Relaxed structures: InAs0.8125Sb0.1875/AlAs0.125Sb0.875 on InAs(001)

Each layer is strained to the substrate's lattice, and an alloy is one quasirandom cell.

A superlattice of the two layers (Al24As24In24Sb24), relaxed in r2SCAN:
96
Lattice="8.6069 0 0 0 8.6069 0 0 0 37.1171" pbc="T T T"
In 4.274 4.213 0.721
In 8.604 0.046 0.835
In 4.3 0.082 0.767
In 0.031 4.259 0.783
As 2.163 0.047 2.333
As 6.439 0.047 2.328
As 2.164 4.254 2.324
As 6.444 4.255 2.267
In 6.504 6.44 3.768
In 2.1 6.453 3.787
In 2.165 2.152 3.93
In 6.441 2.167 3.909
As 8.601 2.156 5.425
As 8.601 6.451 5.368
As 4.308 2.156 5.489
Sb 4.307 6.45 5.466
In 8.606 4.314 6.939
In 8.604 8.596 6.934
In 4.305 0.081 7.11
In 4.303 4.222 7.117
As 2.091 0.01 8.56
As 6.516 0.009 8.558
As 2.09 4.294 8.561
As 6.516 4.294 8.559
In 2.05 2.154 10.107
In 6.558 2.152 10.1
In 2.063 6.453 10.094
In 6.544 6.455 10.088
Sb 4.308 2.157 11.747
As 8.603 2.158 11.73
Sb 4.309 6.449 11.746
As 8.603 6.45 11.732
In 0 0.014 13.258
In 8.592 4.29 13.281
In 4.322 4.307 13.507
In 4.307 8.603 13.486
As 2.081 0.013 14.893
As 6.53 0.014 14.904
As 2.083 4.288 14.899
As 6.53 4.29 14.963
In 2.026 6.455 16.396
In 6.591 6.485 16.447
In 2.114 2.15 16.452
In 6.497 2.12 16.504
As 4.28 2.121 17.997
Sb 4.285 6.477 18.01
As 0.029 2.131 18.079
As 0.032 6.479 18.131
Al 4.296 4.184 19.363
Al 0.015 4.277 19.369
Al 0.104 0.035 19.458
Al 4.198 0.11 19.461
Sb 6.445 0.045 20.908
As 2.163 0.055 20.917
Sb 2.166 4.27 20.925
Sb 6.447 4.255 20.909
Al 2.169 6.571 22.305
Al 2.232 2.058 22.44
Al 6.443 6.458 22.388
Al 6.359 2.144 22.528
Sb 0.014 2.136 23.946
As 4.277 2.132 23.922
Sb 0.023 6.473 23.895
Sb 4.284 6.47 23.917
Al 4.301 0.102 25.388
Al 4.285 4.197 25.367
Al 0.014 4.312 25.461
Al 8.605 8.598 25.486
Sb 2.174 0.011 26.991
Sb 6.429 0.013 26.991
Sb 2.174 4.29 26.99
Sb 6.432 4.291 26.99
Al 2.168 6.454 28.537
Al 6.456 2.137 28.577
Al 2.152 2.151 28.555
Al 6.437 6.471 28.558
Sb 0.016 2.132 30.124
Sb 4.289 2.131 30.122
Sb 0.016 6.476 30.123
Sb 4.287 6.478 30.12
Al 4.299 4.308 31.631
Al 0.109 0.016 31.743
Al 0.004 4.291 31.66
Al 4.202 8.605 31.719
As 2.175 0.023 33.187
Sb 6.441 0.015 33.186
Sb 2.17 4.294 33.201
Sb 6.436 4.282 33.2
Al 2.154 6.572 34.615
Al 2.264 2.05 34.689
Al 6.46 6.46 34.715
Al 6.322 2.138 34.785
Sb 0.014 2.127 36.131
As 4.269 2.122 36.182
Sb 0.031 6.481 36.212
Sb 4.278 6.475 36.197
